Relaxed point defects in Lu2Ge2O7 (Fd-3m)

Each is one defect in a periodic cell, named by the atoms that it adds and removes. Nearby atoms may have rearranged, and its site needn't be the most stable one. Unless it was free, the lattice is the bulk crystal's, which may come from another functional.

One O vacancy (Ge16Lu16O55, charge +2), loosely relaxed in r2SCAN:
87
Lattice="0 9.8146 0 -9.8146 0 0 0 0 9.8146" pbc="T T T"
Ge -0.014 0.006 0.006
Lu -2.469 2.445 0.004
Ge -4.902 4.9 0.002
O -6.129 3.547 0.813
O -1.225 8.581 0.773
O -3.765 1.226 1.224
O -0.797 1.225 1.225
O -8.563 3.185 1.218
O -3.686 4.151 1.245
O -8.592 6.131 1.225
O -5.703 6.132 1.225
O -1.679 6.133 1.225
O -3.685 8.113 1.204
O -8.563 9.081 1.233
O -6.128 8.72 1.636
O -1.226 3.684 1.676
Lu -2.47 0.005 2.442
Ge -0.016 2.445 2.444
Ge -4.903 7.367 2.445
Lu -7.378 4.904 2.478
Ge -2.441 4.927 2.455
Lu -0.039 7.327 2.457
Lu -4.745 2.553 2.556
Ge -7.426 9.672 2.593
O -8.561 1.222 3.181
O -3.685 6.138 3.223
O -6.126 0.812 3.545
O -1.225 1.675 3.684
O -9.056 3.665 3.664
O -6.122 3.695 3.694
O -3.192 3.695 3.695
O -1.219 5.685 3.676
O -6.152 6.629 3.655
O -8.196 8.534 3.734
O -4.146 8.606 3.658
O -1.241 8.597 3.668
O -8.573 6.11 4.144
O -3.684 1.245 4.152
Ge -4.902 0.003 4.9
Lu -7.377 2.481 4.906
Ge -2.44 2.456 4.926
Ge -9.813 4.907 4.904
Lu -4.908 4.923 4.921
Ge -7.364 7.334 4.931
Lu -2.451 7.361 4.903
Lu -0.039 9.807 4.939
O -6.151 8.609 5.637
O -1.218 3.677 5.684
O -8.592 1.227 6.132
O -5.702 1.225 6.132
O -1.678 1.226 6.133
O -3.684 3.224 6.138
O -8.573 4.147 6.107
O -6.552 6.134 6.132
O -3.666 6.133 6.131
O -0.768 6.132 6.132
O -3.683 9.041 6.127
O -8.572 8.12 6.158
O -6.152 3.656 6.628
O -1.219 8.588 6.579
Lu -0.042 2.462 7.325
Ge -7.364 4.932 7.333
Lu -4.908 7.343 7.341
Ge -2.438 9.809 7.339
Ge -4.903 2.447 7.367
Lu -2.451 4.905 7.362
Ge -9.813 7.359 7.358
Lu -7.38 9.79 7.36
O -3.684 1.206 8.112
O -8.573 6.156 8.119
O -8.197 3.732 8.531
O -1.221 0.775 8.579
O -4.146 3.66 8.605
O -1.242 3.67 8.596
O -6.152 5.637 8.609
O -1.22 6.581 8.586
O -9.055 8.6 8.6
O -6.124 8.57 8.569
O -3.192 8.569 8.568
O -6.126 1.638 8.719
O -3.684 6.128 9.04
O -8.555 1.227 9.088
Ge -7.426 2.594 9.671
Lu -4.741 9.709 9.706
Lu -0.041 4.939 9.806
Ge -2.44 7.339 9.808
Lu -7.379 7.359 9.789

One O vacancy (Ge16Lu16O55, charge +1, atomic moments summing to 0.6 μB), loosely relaxed in r2SCAN:
87
Lattice="0 9.8146 0 -9.8146 0 0 0 0 9.8146" pbc="T T T"
Lu -2.469 2.444 0.005
Ge -4.91 4.893 0.01
Lu -0.012 4.913 0
O -6.117 3.587 0.828
O -1.242 8.586 0.762
O -3.761 1.226 1.224
O -0.792 1.225 1.225
O -8.602 3.226 1.236
O -3.678 4.153 1.245
O -8.589 6.132 1.225
O -5.7 6.133 1.226
O -1.671 6.134 1.225
O -3.678 8.114 1.205
O -8.602 9.04 1.214
O -6.117 8.678 1.62
O -1.242 3.68 1.687
Lu -2.47 0.007 2.442
Ge -4.91 7.373 2.44
Lu -0.012 7.352 2.448
Lu -4.77 2.545 2.544
Ge -0.023 2.457 2.456
Lu -7.377 4.903 2.466
Ge -2.442 4.932 2.459
Ge -7.397 9.792 2.472
O -8.601 1.237 3.224
O -3.684 6.146 3.221
O -6.116 0.829 3.586
O -1.242 1.688 3.679
O -9.056 3.684 3.682
O -6.127 3.699 3.699
O -3.208 3.699 3.699
O -1.222 5.688 3.682
O -6.141 6.616 3.663
O -8.135 8.587 3.677
O -4.147 8.611 3.655
O -1.234 8.599 3.665
O -8.582 6.136 4.138
O -3.678 1.246 4.152
Ge -4.91 0.011 4.892
Lu -0.012 0.001 4.912
Lu -7.376 2.467 4.902
Ge -2.442 2.459 4.932
Ge -9.811 4.912 4.912
Lu -4.919 4.931 4.93
Ge -7.36 7.361 4.904
Lu -2.451 7.366 4.898
O -6.14 8.603 5.649
O -1.222 3.683 5.687
O -8.588 1.226 6.131
O -5.699 1.226 6.132
O -1.671 1.225 6.132
O -3.684 3.221 6.146
O -8.582 4.139 6.134
O -6.575 6.134 6.133
O -3.661 6.133 6.132
O -0.767 6.132 6.132
O -8.582 8.127 6.13
O -3.684 9.045 6.119
O -6.14 3.663 6.616
O -1.223 8.582 6.576
Lu -0.013 2.45 7.35
Lu -4.918 7.336 7.334
Ge -2.442 9.806 7.333
Ge -4.91 2.441 7.373
Ge -7.36 4.905 7.361
Lu -2.452 4.899 7.366
Ge -9.812 7.353 7.352
Lu -7.377 9.799 7.361
O -3.678 1.205 8.112
O -8.582 6.13 8.126
O -1.241 0.763 8.585
O -8.135 3.678 8.586
O -4.147 3.655 8.61
O -1.234 3.666 8.598
O -6.14 5.649 8.601
O -1.223 6.577 8.581
O -9.056 8.582 8.581
O -6.129 8.566 8.565
O -3.209 8.566 8.565
O -6.117 1.621 8.677
O -8.602 1.214 9.039
O -3.684 6.119 9.044
Lu -4.769 9.72 9.719
Ge -7.398 2.473 9.791
Ge -2.442 7.334 9.805
Lu -7.377 7.361 9.799
Ge -0.022 9.809 9.808

One Lu vacancy (Ge16Lu15O56, charge -3), loosely relaxed in r2SCAN:
87
Lattice="0 9.8146 0 -9.8146 0 0 0 0 9.8146" pbc="T T T"
Ge -9.813 0.001 -0.001
Lu -4.906 0.001 0.001
Ge -7.354 2.46 0.021
Lu -2.46 2.46 0.001
Lu -9.812 4.905 0.001
Ge -4.906 4.908 0
O -6.123 3.691 0.771
O -1.224 8.588 0.772
O -6.595 1.229 1.229
O -3.688 1.243 1.243
O -0.772 1.225 1.227
O -8.586 3.219 1.228
O -3.667 4.146 1.211
O -8.571 6.126 1.241
O -5.667 6.148 1.211
O -1.653 6.129 1.2
O -3.685 8.161 1.2
O -8.588 9.042 1.227
O -1.2 3.686 1.655
O -6.128 8.615 1.655
Ge -7.353 0.022 2.46
Lu -2.461 0.001 2.461
Ge -9.793 2.46 2.46
Ge -2.454 4.908 2.454
Lu -9.813 7.355 2.459
Ge -4.906 7.36 2.454
Lu -4.837 2.557 2.558
Lu -7.255 4.981 2.557
O -3.582 6.232 3.098
O -8.585 1.229 3.219
O -3.098 3.584 3.584
O -6.229 6.717 3.584
O -6.123 0.773 3.691
O -1.2 1.655 3.686
O -9.04 3.69 3.691
O -6.123 3.692 3.691
O -1.209 5.668 3.665
O -8.159 8.614 3.686
O -4.146 8.605 3.666
O -1.24 8.574 3.687
O -3.666 1.212 4.146
O -8.602 6.148 4.145
Lu -2.553 7.258 4.833
Ge -4.906 0.001 4.907
Lu 0.001 0 4.908
Ge -2.454 2.456 4.907
Ge -9.813 4.908 4.906
Ge -7.359 7.36 4.907
Lu -7.257 2.558 4.976
O -1.209 3.667 5.668
O -6.147 8.605 5.668
O -8.572 1.244 6.126
O -5.668 1.21 6.148
O -1.654 1.202 6.129
O -8.604 4.146 6.148
O -3.689 6.125 6.124
O -0.773 6.125 6.122
O -8.613 8.161 6.129
O -3.69 9.041 6.124
O -3.583 3.1 6.231
O -6.714 6.232 6.231
O -1.228 8.587 6.596
O -6.231 3.583 6.718
Lu -2.554 4.834 7.261
Lu -4.979 7.262 7.259
Lu -7.352 0.001 7.353
Ge -4.906 2.455 7.359
Lu 0.001 2.462 7.354
Ge -7.36 4.908 7.359
Ge -0.02 7.354 7.354
Ge -2.46 9.794 7.354
O -3.685 1.2 8.16
O -8.614 6.128 8.16
O -1.224 0.773 8.587
O -6.128 1.655 8.614
O -8.159 3.686 8.613
O -4.147 3.667 8.603
O -1.24 3.688 8.574
O -6.147 5.668 8.603
O -1.229 6.595 8.585
O -9.04 8.589 8.587
O -6.127 8.574 8.574
O -3.218 8.585 8.585
O -8.587 1.226 9.04
O -3.689 6.124 9.041
Lu -7.354 7.353 9.813
Ge -2.459 7.354 9.794

One Lu vacancy (Ge16Lu15O56, charge -2, atomic moments summing to 0.9 μB), loosely relaxed in r2SCAN:
87
Lattice="0 9.8146 0 -9.8146 0 0 0 0 9.8146" pbc="T T T"
Ge -9.813 0.001 -0.001
Lu -4.905 0.001 0.001
Ge -7.353 2.461 0.022
Lu -2.456 2.456 0.001
Lu -9.812 4.907 0.001
Ge -4.906 4.908 0
Lu -7.358 7.356 0
O -6.122 3.692 0.773
O -1.226 8.588 0.768
O -6.593 1.232 1.229
O -3.689 1.243 1.243
O -0.769 1.227 1.228
O -8.583 3.221 1.229
O -3.666 4.146 1.215
O -8.572 6.125 1.243
O -5.667 6.148 1.215
O -1.66 6.134 1.204
O -3.68 8.154 1.204
O -8.587 9.045 1.228
O -1.203 3.684 1.658
O -6.13 8.611 1.658
Ge -2.444 4.907 2.443
Ge -4.906 7.37 2.443
Lu -0.004 7.357 2.45
Ge -7.351 0.022 2.455
Ge -9.792 2.463 2.455
Lu -4.851 2.549 2.546
Lu -7.265 4.965 2.546
Lu -2.458 9.81 2.451
O -3.596 6.218 3.106
O -8.588 1.225 3.219
O -3.102 3.591 3.592
O -6.223 6.713 3.592
O -6.126 0.774 3.691
O -1.202 1.661 3.684
O -9.04 3.688 3.691
O -6.119 3.696 3.697
O -1.214 5.668 3.665
O -8.153 8.612 3.684
O -4.146 8.6 3.665
O -1.24 8.574 3.691
O -3.665 1.215 4.145
O -8.6 6.149 4.145
Lu -2.55 7.263 4.845
Lu -9.813 0.001 4.909
Ge -4.906 0.001 4.907
Ge -2.447 2.449 4.907
Ge -9.813 4.908 4.907
Ge -7.366 7.367 4.907
Lu -7.264 2.55 4.97
O -1.212 3.667 5.669
O -6.147 8.601 5.669
O -8.573 1.241 6.122
O -5.665 1.215 6.149
O -1.661 1.203 6.131
O -8.598 4.149 6.149
O -3.695 6.118 6.116
O -0.772 6.127 6.123
O -8.611 8.153 6.13
O -3.687 9.042 6.124
O -3.59 3.103 6.222
O -6.711 6.225 6.222
O -1.225 8.589 6.595
O -6.217 3.597 6.707
Lu -2.548 4.853 7.268
Lu -4.961 7.266 7.266
Lu -7.357 0.008 7.361
Ge -4.906 2.447 7.371
Lu -9.807 2.457 7.362
Ge -7.367 4.908 7.371
Ge -0.021 7.352 7.36
Ge -2.462 9.793 7.36
O -3.683 1.204 8.156
O -8.61 6.131 8.155
O -1.226 0.771 8.587
O -6.132 1.661 8.61
O -8.153 3.682 8.61
O -4.144 3.668 8.599
O -1.241 3.69 8.572
O -6.146 5.67 8.599
O -1.231 6.593 8.584
O -9.042 8.588 8.586
O -6.125 8.573 8.571
O -3.222 8.583 8.585
O -8.586 1.227 9.046
O -3.69 6.124 9.041
Ge -2.459 7.354 9.792

One Ge vacancy (Ge15Lu16O56, charge -4), relaxed in r2SCAN:
87
Lattice="0 9.8146 0 -9.8146 0 0 0 0 9.8146" pbc="T T T"
Lu -4.905 0 0
Lu -2.319 2.318 0.002
Lu -9.813 4.909 0.001
Ge -4.905 4.907 0
Ge -2.431 7.383 0.029
Lu -7.495 7.497 0
O -6.14 3.673 0.767
O -1.311 8.502 0.907
O -6.594 1.227 1.227
O -3.694 1.218 1.219
O -8.587 3.22 1.227
O -8.595 6.121 1.218
O -1.704 6.071 1.195
O -3.743 8.11 1.195
O -0.905 1.312 1.312
O -3.705 4.132 1.253
O -5.681 6.108 1.252
O -8.501 8.91 1.312
O -1.194 3.744 1.705
O -6.07 8.62 1.705
Lu -2.318 0.001 2.318
Lu -9.812 7.497 2.32
Lu -4.905 2.437 2.437
Ge -0.027 2.432 2.432
Lu -7.376 4.908 2.436
Ge -4.906 7.365 2.45
Ge -7.381 9.787 2.432
Ge -2.449 4.907 2.45
O -8.586 1.227 3.219
O -3.681 6.133 3.232
O -6.14 0.768 3.673
O -1.194 1.705 3.743
O -9.046 3.673 3.672
O -6.135 3.678 3.679
O -3.231 3.682 3.682
O -1.25 5.683 3.706
O -6.132 6.583 3.682
O -8.109 8.62 3.744
O -4.131 8.563 3.706
O -1.217 8.597 3.695
O -3.705 1.252 4.132
O -8.562 6.109 4.132
Lu -9.813 0 4.909
Ge -4.905 0 4.907
Lu -7.377 2.437 4.909
Ge -2.449 2.45 4.907
Ge -9.813 4.907 4.907
Lu -4.906 4.907 4.907
Ge -7.364 7.365 4.907
Lu -2.435 7.378 4.906
O -1.25 3.706 5.683
O -6.107 8.563 5.682
O -8.595 1.218 6.12
O -1.704 1.194 6.07
O -5.681 1.252 6.108
O -3.68 3.231 6.133
O -8.561 4.132 6.108
O -6.582 6.133 6.133
O -3.677 6.137 6.136
O -0.766 6.141 6.142
O -8.619 8.11 6.071
O -3.672 9.047 6.142
O -6.131 3.682 6.583
O -1.226 8.588 6.596
Ge -2.431 0.029 7.383
Ge -4.907 2.45 7.365
Ge -7.364 4.907 7.365
Lu -2.436 4.907 7.378
Ge -9.785 7.383 7.383
Lu -4.907 7.378 7.378
Lu -7.496 0.001 7.497
Lu -9.812 2.318 7.495
O -3.744 1.194 8.109
O -8.619 6.071 8.11
O -1.312 0.907 8.503
O -8.908 8.503 8.503
O -6.07 1.705 8.62
O -8.11 3.743 8.62
O -4.13 3.706 8.563
O -1.217 3.694 8.597
O -6.107 5.682 8.563
O -1.226 6.595 8.588
O -6.119 8.597 8.597
O -3.218 8.588 8.587
O -8.502 1.312 8.91
O -3.671 6.141 9.047
Ge -7.381 2.432 9.787

One Ge vacancy (Ge15Lu16O56, charge -3, atomic moments summing to 0.9 μB), relaxed in r2SCAN:
87
Lattice="0 9.8146 0 -9.8146 0 0 0 0 9.8146" pbc="T T T"
Lu -4.905 0 0.001
Lu -2.349 2.351 0.002
Lu -9.812 4.909 0
Ge -4.905 4.908 0
Ge -2.435 7.378 0.021
Lu -7.466 7.464 0.001
O -6.14 3.673 0.768
O -1.306 8.507 0.913
O -6.601 1.222 1.222
O -3.698 1.222 1.221
O -8.592 3.213 1.222
O -3.701 4.134 1.248
O -8.592 6.116 1.222
O -5.679 6.112 1.248
O -1.697 6.083 1.205
O -3.73 8.116 1.205
O -0.916 1.312 1.308
O -8.504 8.9 1.307
O -1.203 3.733 1.699
O -6.081 8.611 1.698
Lu -2.346 0 2.344
Lu -9.813 7.468 2.345
Lu -4.906 2.441 2.442
Ge -0.02 2.438 2.437
Lu -7.372 4.908 2.441
Ge -7.376 9.795 2.436
Ge -2.452 4.908 2.454
Ge -4.906 7.361 2.454
O -8.593 1.221 3.211
O -3.68 6.134 3.232
O -6.14 0.769 3.673
O -1.204 1.697 3.732
O -9.045 3.673 3.673
O -6.134 3.679 3.68
O -3.232 3.68 3.68
O -1.246 5.68 3.702
O -6.133 6.582 3.68
O -8.116 8.61 3.731
O -4.132 8.568 3.702
O -1.22 8.594 3.698
O -3.7 1.247 4.135
O -8.566 6.113 4.134
Lu -9.812 0 4.909
Ge -4.905 0 4.907
Lu -7.372 2.44 4.908
Ge -2.452 2.454 4.907
Ge -9.812 4.907 4.907
Lu -4.906 4.908 4.907
Ge -7.36 7.361 4.907
Lu -2.44 7.372 4.907
O -1.245 3.702 5.681
O -6.111 8.568 5.681
O -8.592 1.222 6.117
O -5.679 1.247 6.113
O -1.697 1.205 6.084
O -3.679 3.232 6.135
O -8.566 4.133 6.113
O -6.581 6.135 6.135
O -3.678 6.135 6.135
O -0.767 6.142 6.142
O -8.609 8.117 6.083
O -3.672 9.046 6.142
O -6.133 3.681 6.582
O -1.22 8.594 6.604
Ge -2.437 0.02 7.378
Ge -4.907 2.454 7.361
Ge -7.36 4.907 7.361
Lu -2.44 4.908 7.372
Ge -9.793 7.378 7.379
Lu -4.906 7.372 7.372
Lu -7.469 0 7.469
Lu -9.812 2.348 7.47
O -3.732 1.205 8.116
O -8.61 6.081 8.116
O -1.31 0.919 8.507
O -8.897 8.505 8.508
O -6.083 1.698 8.61
O -8.116 3.731 8.609
O -4.132 3.702 8.567
O -1.22 3.699 8.594
O -6.11 5.681 8.567
O -1.221 6.602 8.593
O -6.115 8.593 8.593
O -3.212 8.593 8.593
O -8.508 1.306 8.904
O -3.671 6.142 9.046
Ge -7.377 2.436 9.794

One interstitial O atom (Ge16Lu16O57, charge -2), loosely relaxed in r2SCAN:
89
Lattice="0 9.8146 0 -9.8146 0 0 0 0 9.8146" pbc="T T T"
Lu -4.929 0.017 0.036
Lu -9.793 4.886 0.033
O -6.128 3.69 0.653
O -1.217 8.594 0.752
O -3.461 4.17 0.997
O -5.638 6.359 0.989
O -0.776 1.234 1.214
O -6.606 1.254 1.246
O -3.711 1.281 1.244
O -8.56 3.208 1.246
O -8.532 6.103 1.244
O -1.627 6.157 1.192
O -3.656 8.186 1.194
O -8.581 9.038 1.215
O -1.171 3.696 1.684
O -6.121 8.641 1.681
Ge -2.443 4.937 2.409
Ge -4.878 7.367 2.409
Ge -7.362 0.001 2.463
Lu -2.499 0.025 2.462
Ge -9.813 2.45 2.462
Lu -4.937 2.639 2.464
Lu -7.19 4.872 2.474
Lu -9.787 7.323 2.456
O -5.088 4.739 2.603
O -8.636 1.178 3.231
O -3.466 6.348 3.177
O -1.236 8.578 3.642
O -6.204 0.723 3.737
O -1.246 1.652 3.677
O -9.087 3.612 3.735
O -3.126 3.694 3.655
O -1.175 5.667 3.655
O -6.124 6.692 3.655
O -8.164 8.569 3.678
O -4.147 8.639 3.652
O -6.342 3.463 3.893
O -3.712 1.253 4.137
O -8.561 6.102 4.135
Lu -4.931 4.887 4.706
Ge -4.928 0 4.895
Ge -2.462 2.45 4.898
Ge -9.811 4.886 4.895
Ge -7.365 7.353 4.899
Lu -2.45 7.351 4.896
Lu -0.034 9.781 4.896
Lu -7.478 2.333 5.004
O -1.245 3.671 5.696
O -6.143 8.568 5.698
O -1.708 1.221 6.126
O -3.712 3.21 6.095
O -6.605 6.101 6.094
O -3.709 6.105 6.064
O -0.775 6.133 6.111
O -8.594 8.107 6.127
O -3.681 9.037 6.112
O -8.699 1.115 6.234
O -5.696 1.177 6.169
O -8.636 4.116 6.167
O -6.208 3.605 6.625
O -1.226 8.588 6.579
Ge -4.932 2.452 7.345
Ge -7.361 4.882 7.344
Lu -2.503 4.891 7.326
Lu -4.924 7.313 7.324
Ge -0.002 7.347 7.349
Ge -2.467 9.811 7.349
Lu -0.032 2.456 7.382
Lu -7.359 9.782 7.384
O -3.68 1.236 8.123
O -8.578 6.132 8.121
O -4.148 3.689 8.526
O -6.122 5.663 8.523
O -1.227 0.767 8.573
O -6.144 1.645 8.592
O -8.169 3.667 8.591
O -1.24 3.706 8.585
O -1.218 6.595 8.564
O -9.049 8.588 8.572
O -6.108 8.574 8.584
O -3.22 8.595 8.565
O -3.658 6.152 8.98
O -8.595 1.218 9.056
Ge -7.366 2.447 9.805
Lu -2.465 2.447 9.796
Ge -4.879 4.936 9.8
Lu -7.366 7.351 9.795
Ge -2.438 7.375 9.785
Ge -0.004 9.811 9.813

One interstitial O atom (Ge16Lu16O57, charge -1, atomic moments summing to 0.9 μB), loosely relaxed in r2SCAN:
89
Lattice="0 9.8146 0 -9.8146 0 0 0 0 9.8146" pbc="T T T"
Lu -4.914 0.018 0.006
Lu -9.796 4.9 0.005
O -6.129 3.685 0.661
O -1.219 8.594 0.753
O -3.548 4.176 1.081
O -5.636 6.266 1.08
O -6.599 1.248 1.233
O -0.773 1.232 1.214
O -3.696 1.264 1.227
O -8.566 3.215 1.234
O -8.551 6.117 1.228
O -1.64 6.151 1.196
O -3.663 8.174 1.196
O -8.582 9.041 1.214
O -1.188 3.688 1.668
O -6.126 8.626 1.668
Lu -2.474 0.018 2.443
Ge -2.424 4.923 2.423
Lu -9.796 7.343 2.441
Ge -4.89 7.39 2.423
Ge -7.364 0.003 2.452
Ge -9.811 2.45 2.451
Lu -4.936 2.508 2.468
Lu -7.311 4.876 2.471
O -5.194 4.624 2.721
O -8.612 1.202 3.23
O -3.548 6.266 3.169
O -1.236 8.578 3.645
O -6.169 0.739 3.701
O -1.23 1.656 3.674
O -9.074 3.645 3.701
O -3.13 3.686 3.66
O -1.188 5.679 3.658
O -6.128 6.686 3.661
O -8.158 8.584 3.674
O -4.135 8.626 3.658
O -6.314 3.499 3.85
O -3.7 1.248 4.131
O -8.565 6.113 4.131
Lu -4.933 4.881 4.836
Ge -4.919 0.004 4.896
Ge -2.449 2.454 4.892
Ge -9.81 4.894 4.896
Ge -7.36 7.366 4.892
Lu -2.461 7.351 4.874
Lu -0.03 9.784 4.897
Lu -7.459 2.352 4.992
O -1.229 3.671 5.69
O -6.142 8.585 5.691
O -5.696 1.202 6.145
O -1.701 1.223 6.124
O -3.699 3.216 6.099
O -8.612 4.117 6.145
O -6.598 6.115 6.099
O -3.695 6.118 6.086
O -0.772 6.132 6.114
O -8.59 8.113 6.124
O -3.682 9.042 6.114
O -8.674 1.14 6.206
O -6.169 3.645 6.607
O -1.228 8.586 6.575
Ge -4.92 2.451 7.343
Ge -7.363 4.894 7.343
Lu -2.472 4.902 7.332
Lu -4.911 7.342 7.332
Ge 0 7.354 7.347
Ge -2.46 9.813 7.347
Lu -0.029 2.449 7.378
Lu -7.366 9.786 7.379
O -3.681 1.233 8.119
O -8.581 6.133 8.119
O -4.136 3.688 8.536
O -6.126 5.678 8.536
O -1.228 0.77 8.574
O -6.143 1.656 8.576
O -8.157 3.671 8.576
O -1.235 3.7 8.583
O -1.218 6.594 8.566
O -9.044 8.586 8.575
O -6.114 8.578 8.584
O -3.221 8.595 8.566
O -8.591 1.223 9.049
O -3.663 6.15 8.989
Ge -7.361 2.453 9.795
Lu -2.464 2.472 9.804
Ge -4.891 4.923 9.772
Lu -7.341 7.348 9.806
Ge -2.443 7.371 9.79
Ge -0.001 9.813 9.807

One interstitial Lu atom (Ge16Lu17O56, charge +3), loosely relaxed in r2SCAN:
89
Lattice="0 9.8146 0 -9.8146 0 0 0 0 9.8146" pbc="T T T"
Ge -7.355 2.459 0.031
O -1.208 8.607 0.731
O -6.049 3.765 0.831
O -3.505 4.3 1.027
O -5.514 6.309 1.027
O -0.78 1.216 1.198
O -3.703 1.273 1.232
O -8.543 6.11 1.232
O -1.57 6.178 1.162
O -3.636 8.243 1.163
O -8.598 9.035 1.199
O -6.639 1.24 1.284
O -8.574 3.175 1.283
O -1.161 3.67 1.654
O -6.145 8.653 1.654
Lu -2.388 0.017 2.378
Ge -2.231 4.95 2.388
Lu -9.797 7.425 2.378
Ge -4.865 7.583 2.388
Ge -0.038 2.377 2.452
Lu -4.939 4.876 2.459
Ge -7.437 9.776 2.452
Lu -5.063 2.04 2.602
Lu -7.775 4.751 2.602
O -3.507 6.307 3.04
O -8.645 1.17 3.252
O -1.316 1.687 3.64
O -3.314 3.76 3.574
O -6.054 6.5 3.574
O -8.127 8.498 3.641
O -1.232 8.582 3.641
O -6.177 3.638 3.703
O -1.167 5.685 3.672
O -4.129 8.647 3.672
O -6.23 0.668 3.76
O -9.146 3.585 3.759
O -3.75 1.231 4.17
O -8.583 6.064 4.169
Ge -2.5 2.454 4.886
Ge -7.361 7.314 4.886
Lu -2.462 7.352 4.859
Lu -0.047 9.767 4.932
Lu -7.442 2.372 4.965
Ge -0.044 4.888 4.965
Ge -4.926 9.77 4.965
Lu -5.066 4.747 5.305
O -1.322 3.702 5.655
O -6.112 8.492 5.656
O -1.702 1.236 6.107
O -3.758 3.165 6.099
O -6.649 6.056 6.098
O -3.703 6.11 6.078
O -0.782 6.142 6.127
O -8.578 8.112 6.107
O -3.671 9.032 6.127
O -8.638 1.176 6.164
O -5.727 1.163 6.174
O -8.651 4.087 6.174
O -1.22 8.594 6.562
O -6.233 3.581 6.671
Ge -2.431 0.006 7.335
Lu -2.386 4.964 7.329
Ge -9.807 7.382 7.335
Lu -4.85 7.427 7.33
Ge -4.926 2.373 7.38
Lu -0.043 2.411 7.391
Ge -7.441 4.888 7.379
Lu -7.404 9.772 7.39
O -3.671 1.214 8.122
O -8.6 6.143 8.123
O -4.127 3.67 8.498
O -6.144 5.688 8.497
O -1.208 6.61 8.55
O -3.204 8.606 8.55
O -1.22 0.78 8.563
O -1.23 3.701 8.574
O -9.033 8.593 8.564
O -6.114 8.584 8.574
O -6.114 1.687 8.659
O -8.127 3.7 8.659
O -3.634 6.179 8.911
O -8.577 1.237 9.047
Ge -4.863 4.952 9.561
Lu -4.853 0.019 9.733
Lu -9.795 4.96 9.733
Ge -9.806 0.008 9.774
Lu -2.46 2.48 9.797
Lu -7.336 7.354 9.798
Ge -2.419 7.394 9.763

One interstitial Lu atom (Ge16Lu17O56, charge +2, atomic moments summing to 0.9 μB), loosely relaxed in r2SCAN:
89
Lattice="0 9.8146 0 -9.8146 0 0 0 0 9.8146" pbc="T T T"
Ge -7.356 2.458 0.034
O -1.204 8.61 0.73
O -6.063 3.751 0.85
O -3.493 4.303 1.021
O -5.512 6.321 1.021
O -0.781 1.213 1.194
O -3.706 1.278 1.232
O -8.537 6.108 1.232
O -1.554 6.184 1.157
O -3.63 8.261 1.157
O -8.601 9.033 1.194
O -6.639 1.232 1.283
O -8.582 3.175 1.283
O -6.153 8.658 1.65
O -1.156 3.662 1.65
Lu -2.391 0.019 2.375
Lu -4.931 4.883 2.449
Ge -2.221 4.951 2.388
Lu -9.795 7.423 2.375
Ge -4.863 7.593 2.388
Ge -0.038 2.373 2.452
Ge -7.441 9.776 2.452
Lu -5.072 2.042 2.604
Lu -7.772 4.742 2.604
O -3.499 6.316 3.035
O -8.646 1.168 3.255
O -1.314 1.678 3.641
O -3.33 3.751 3.588
O -6.063 6.485 3.588
O -8.136 8.5 3.641
O -1.232 8.582 3.639
O -6.177 3.638 3.703
O -1.16 5.69 3.679
O -4.124 8.654 3.679
O -6.236 0.668 3.765
O -9.146 3.578 3.765
O -3.754 1.227 4.168
O -8.587 6.06 4.168
Ge -2.506 2.457 4.883
Ge -7.358 7.307 4.883
Lu -2.464 7.349 4.854
Lu -0.044 9.77 4.931
Lu -7.438 2.376 4.965
Ge -0.043 4.889 4.969
Ge -4.925 9.771 4.969
Lu -5.071 4.743 5.305
O -1.317 3.701 5.663
O -6.113 8.497 5.664
O -1.7 1.236 6.106
O -3.757 3.171 6.109
O -6.643 6.057 6.109
O -3.704 6.11 6.069
O -0.784 6.146 6.129
O -8.578 8.114 6.106
O -3.668 9.03 6.129
O -8.636 1.178 6.163
O -5.727 1.166 6.173
O -8.648 4.087 6.173
O -1.219 8.594 6.558
O -6.239 3.575 6.673
Ge -2.43 0.007 7.333
Lu -2.391 4.963 7.328
Ge -9.807 7.384 7.333
Lu -4.851 7.422 7.328
Ge -4.925 2.372 7.381
Lu -0.042 2.412 7.387
Ge -7.442 4.889 7.381
Lu -7.403 9.772 7.387
O -3.667 1.213 8.124
O -8.601 6.146 8.124
O -4.124 3.661 8.5
O -6.153 5.69 8.5
O -1.204 6.609 8.546
O -3.205 8.61 8.546
O -1.219 0.781 8.559
O -1.231 3.7 8.574
O -9.033 8.595 8.559
O -6.114 8.583 8.574
O -6.114 1.677 8.656
O -8.136 3.7 8.656
O -3.631 6.183 8.898
O -8.578 1.236 9.042
Ge -4.863 4.952 9.563
Lu -4.852 0.02 9.734
Lu -9.794 4.961 9.733
Ge -9.806 0.008 9.771
Lu -2.462 2.484 9.801
Lu -7.331 7.352 9.802
Ge -2.416 7.398 9.758
